Relaxed surfaces of TaHf2TeC2 (P63/mmc)

Miller indices refer to the conventional cell with roughly a = 3.4 Å, c = 18.2 Å. A slab's termination, or an adsorbate's site, needn't be the most stable one. Unless it was free, the lattice is the bulk crystal's, which may come from another functional.

A (0001) slab (8 C, 8 Hf, 4 Ta and 4 Te atoms), relaxed in r2SCAN:
24
Lattice="3.4139 0 0 0 5.913 0 0 0 33.098" pbc="T T F"
Te 0 5.819 7.471
Hf 1.707 0.999 9.628
Hf 0 3.953 9.688
C 1.707 4.958 10.728
C 0 1.967 10.754
Ta 0 0.034 12.03
Ta 1.707 2.933 12.047
C 1.707 0.99 13.279
C 0 3.95 13.254
Hf 0 1.98 14.365
Hf 1.707 4.931 14.352
Te 0 0.008 16.544
Te 1.707 2.964 16.554
Hf 0 1.974 18.746
Hf 1.707 4.937 18.733
C 1.707 0.993 19.844
C 0 3.946 19.819
Ta 1.707 2.991 21.068
Ta 0 5.889 21.051
C 1.707 4.923 22.344
C 0 2.002 22.37
Hf 1.707 0.996 23.41
Hf 0 3.955 23.47
Te 1.707 2.863 25.627

A (10-12) slab (16 C, 16 Hf, 8 Ta and 8 Te atoms), relaxed in r2SCAN with the first 20 atoms held:
48
Lattice="3.4139 0 0 0 19.0395 0 0 0 28.6252" pbc="T T F"
Hf 1.707 0.072 11.758
C 0 17.786 12.361
Hf 1.707 9.286 12.694
Ta 0 6.765 12.907
Ta 1.707 16.285 12.907
Hf 1.707 4.244 13.121
C 0 14.783 13.454
Hf 1.707 13.458 14.057
C 1.707 7.654 14.235
Te 1.707 1.546 14.313
Te 0 11.066 14.313
C 0 4.958 14.39
Hf 0 18.194 14.568
C 1.707 16.868 15.172
Hf 0 8.368 15.505
Ta 1.707 5.847 15.718
Ta 0 15.367 15.718
Hf 0 3.326 15.931
C 1.707 13.865 16.264
Hf 0 12.54 16.868
Te 1.707 3.06 7.892
Hf 1.707 5.975 7.911
C 0 6.873 8.927
Hf 0 0.788 9.026
C 1.707 18.495 9.512
Hf 0 5.015 10.304
Ta 1.707 7.511 10.383
Ta 0 17.145 10.353
C 1.707 15.647 10.695
Te 1.707 12 11.104
Te 0 2.397 11.324
Hf 0 14.325 11.262
C 0 8.533 11.495
C 1.707 5.83 11.634
C 0 6.782 16.992
C 1.707 4.079 17.13
Te 1.707 10.215 17.301
Hf 1.707 17.327 17.363
Te 0 0.612 17.521
C 0 16.004 17.93
Ta 0 5.101 18.243
Hf 1.707 7.597 18.322
Ta 1.707 14.507 18.272
C 0 13.156 19.113
Hf 1.707 11.824 19.599
C 1.707 5.739 19.698
Hf 0 6.637 20.714
Te 0 9.552 20.733

A (20-23) slab (32 C, 32 Hf, 16 Ta and 16 Te atoms), relaxed in r2SCAN with the first 55 atoms held:
96
Lattice="3.4139 0 0 1.7069 37.2669 0 0 0 30.032" pbc="T T F"
Te 3.414 21.972 11.807
Hf 3.414 5.588 11.851
Hf 3.414 14.846 12.09
Hf 1.707 19.606 12.242
Ta 1.707 35.86 12.166
Te 1.707 12.48 12.525
Hf 1.707 28.864 12.482
C 3.414 9.072 12.705
C 3.414 34.404 12.824
C 3.414 18.33 12.944
Ta 3.414 26.367 12.884
C 1.707 6.395 13.063
Te 3.414 2.987 13.243
Hf 1.707 23.869 13.287
Hf 1.707 33.128 13.526
Ta 1.707 16.874 13.602
Hf 1.707 0.621 13.678
Hf 1.707 9.879 13.917
Te 3.414 30.761 13.961
C 1.707 27.354 14.141
Ta 3.414 7.382 14.32
C 3.414 15.418 14.26
C 1.707 36.612 14.38
C 3.414 24.676 14.499
Hf 1.707 4.884 14.723
Te 1.707 21.269 14.679
Hf 1.707 14.142 14.962
Ta 3.414 35.156 15.038
Hf 3.414 18.903 15.114
Te 3.414 11.776 15.397
Hf 3.414 28.161 15.353
C 1.707 8.369 15.576
C 1.707 33.7 15.696
C 1.707 17.627 15.816
Ta 1.707 25.663 15.756
C 3.414 5.691 15.935
Te 1.707 2.284 16.115
Hf 3.414 23.166 16.158
Hf 3.414 32.424 16.398
Ta 3.414 16.171 16.474
Hf 1.707 37.184 16.55
Hf 3.414 9.176 16.789
Te 1.707 30.058 16.833
C 3.414 26.65 17.012
C 1.707 14.715 17.132
Ta 1.707 6.678 17.192
C 3.414 35.908 17.252
C 1.707 23.973 17.371
Hf 3.414 4.181 17.594
Te 3.414 20.565 17.55
Hf 3.414 13.439 17.833
Ta 1.707 34.452 17.909
Hf 1.707 18.199 17.985
Hf 1.707 27.457 18.225
Te 1.707 11.073 18.268
Te 3.414 4.474 7.07
Hf 1.708 25.327 7.906
Hf 1.708 2.012 8.152
Te 1.707 22.509 8.384
C 3.414 0.676 8.671
C 3.415 26.218 8.903
Hf 1.707 6.286 9.162
Hf 3.414 20.218 9.566
Ta 3.414 36.628 9.576
C 1.707 18.886 10.047
C 1.707 35.132 10.002
C 3.414 7.231 10.213
Te 1.707 3.748 10.305
Ta 1.707 26.925 10.314
Hf 3.414 24.417 10.385
Hf 3.414 33.83 10.649
Te 1.707 31.503 10.685
Hf 3.415 1.42 10.891
Ta 3.414 17.582 10.969
C 3.414 28.023 11.348
C 1.707 16.093 11.417
C 1.707 0.043 11.559
Ta 1.707 7.974 11.648
C 1.707 25.333 11.672
C 3.414 7.706 18.402
Ta 3.414 25.035 18.368
C 1.707 4.981 18.742
C 3.414 16.951 18.657
C 3.414 33.122 18.688
Ta 1.707 15.464 19.106
Hf 1.706 31.746 19.115
Hf 1.707 8.621 19.692
Ta 3.414 6.111 19.765
C 1.706 25.758 19.79
C 3.414 14.159 20.028
Te 3.414 29.468 20.274
Hf 1.707 12.826 20.51
Hf 3.413 26.646 20.771
C 1.707 6.812 21.17
Te 3.414 10.54 21.692
Hf 3.413 7.718 22.161

A (10-11) slab (16 C, 16 Hf, 8 Ta and 8 Te atoms), relaxed in r2SCAN with the first 27 atoms held:
48
Lattice="3.4139 0 0 1.7069 18.3379 0 0 0 29.7217" pbc="T T F"
Hf 3.414 5.996 11.744
C 1.707 0.447 11.836
Te 1.707 12.919 11.877
C 3.414 9.536 12.323
Ta 1.707 17.385 12.606
C 1.707 6.895 12.89
Te 3.414 3.512 13.336
C 3.414 15.985 13.376
Hf 1.707 10.436 13.468
Hf 1.707 1.187 13.954
Ta 3.414 7.977 14.065
Hf 1.707 14.767 14.176
Hf 1.707 5.519 14.662
Te 3.414 12.443 14.795
C 1.707 18.308 14.754
C 1.707 9.059 15.24
Ta 3.414 16.908 15.524
C 3.414 6.418 15.808
Te 1.707 3.035 16.254
C 1.707 15.508 16.294
Hf 3.414 9.959 16.386
Hf 3.414 0.711 16.872
Ta 1.707 7.501 16.983
Hf 3.414 14.291 17.094
Hf 3.414 5.042 17.58
Te 1.707 11.966 17.712
C 3.414 17.831 17.672
Te 3.413 4.488 7.057
Hf 1.706 2.117 8.332
C 3.413 0.815 8.954
Hf 1.706 6.481 9.008
Ta 3.413 17.91 9.949
C 3.414 7.504 9.981
Te 1.707 4.036 10.338
C 1.707 16.44 10.52
Hf 3.413 1.757 11.096
Hf 3.414 15.206 11.287
Ta 1.706 8.359 11.355
C 3.414 8.62 18.109
Ta 1.707 16.409 18.208
C 1.707 5.93 18.66
C 3.414 15.165 19.233
Hf 1.706 9.633 19.326
Ta 3.414 7.136 19.591
Hf 1.707 13.887 19.813
C 1.707 7.941 20.938
Te 3.414 11.68 21.166
Hf 3.414 8.913 21.861

A (10-10) slab (16 C, 16 Hf, 8 Ta and 8 Te atoms), relaxed in r2SCAN with the first 24 atoms held:
48
Lattice="3.4139 0 0 0 18.098 0 0 0 29.7826" pbc="T T F"
C 1.707 1.258 12.428
C 1.707 7.791 12.428
Hf 1.707 11.379 12.428
Hf 1.707 15.768 12.428
Ta 0 0 13.413
Te 0 4.525 13.413
Ta 0 9.049 13.413
Te 0 13.574 13.413
Hf 1.707 2.33 14.399
Hf 1.707 6.719 14.399
C 1.707 10.307 14.399
C 1.707 16.84 14.399
C 0 1.258 15.384
C 0 7.791 15.384
Hf 0 11.379 15.384
Hf 0 15.768 15.384
Ta 1.707 0 16.37
Te 1.707 4.525 16.37
Ta 1.707 9.049 16.37
Te 1.707 13.574 16.37
Hf 0 2.33 17.355
Hf 0 6.719 17.355
C 0 10.307 17.355
C 0 16.84 17.355
Te 0 4.525 7.06
Hf 1.707 2.316 8.687
Hf 1.707 6.733 8.687
C 0 1.149 9.504
C 0 7.9 9.504
Te 1.707 4.525 10.362
Ta 1.707 0.093 10.694
Ta 1.707 8.956 10.694
Hf 0 2.419 11.478
Hf 0 6.63 11.478
C 0 10.323 11.478
C 0 16.824 11.478
C 1.707 1.274 18.304
C 1.707 7.775 18.304
Hf 1.707 11.468 18.304
Hf 1.707 15.679 18.304
Ta 0 9.142 19.089
Ta 0 18.005 19.089
Te 0 13.574 19.421
C 1.707 10.198 20.279
C 1.707 16.949 20.279
Hf 0 11.365 21.095
Hf 0 15.782 21.095
Te 1.707 13.574 22.723

A (10-13) slab (16 C, 16 Hf, 8 Ta and 8 Te atoms), relaxed in r2SCAN with the first 21 atoms held:
48
Lattice="3.4139 0 0 1.7069 20.1546 0 0 0 28.555" pbc="T T F"
C 1.707 14.688 11.954
Te 1.707 10.887 12.286
Hf 3.414 13.292 12.367
Hf 1.707 2.998 12.81
Ta 3.414 5.523 12.95
Hf 1.707 8.049 13.09
Hf 1.707 17.91 13.533
Te 1.707 0.16 13.614
C 3.414 16.513 13.946
C 3.414 3.527 14.167
Ta 1.707 14.95 14.277
C 1.707 6.219 14.388
C 3.414 13.387 14.609
Te 3.414 9.586 14.941
Hf 1.707 11.991 15.022
Hf 3.414 1.697 15.465
Ta 1.707 4.222 15.605
Hf 3.414 6.748 15.745
Hf 3.414 16.609 16.188
Te 1.707 19.013 16.269
C 1.707 15.212 16.601
Te 1.707 2.478 7.424
Hf 1.708 5.373 7.909
Hf 3.414 0.121 8.304
C 3.414 18.88 8.637
C 3.414 6.161 9.027
Ta 1.707 17.459 9.256
C 3.414 15.861 9.4
Hf 1.707 14.517 9.803
Hf 3.414 4.148 10.149
Ta 1.707 6.615 10.551
Te 3.414 1.418 10.775
Hf 3.414 19.229 10.961
C 1.707 17.77 11.334
C 1.707 4.78 11.567
Ta 3.414 16.257 11.698
C 3.414 7.477 11.797
C 1.707 2.262 16.731
Ta 3.414 13.697 16.709
C 3.414 4.978 17.036
C 1.707 12.204 17.322
Hf 3.413 10.799 17.494
Ta 3.414 3.086 17.958
Te 1.707 8.378 17.977
Hf 1.707 5.525 18.514
C 1.707 3.371 19.483
Hf 3.414 3.691 20.754
Te 3.414 6.431 20.803
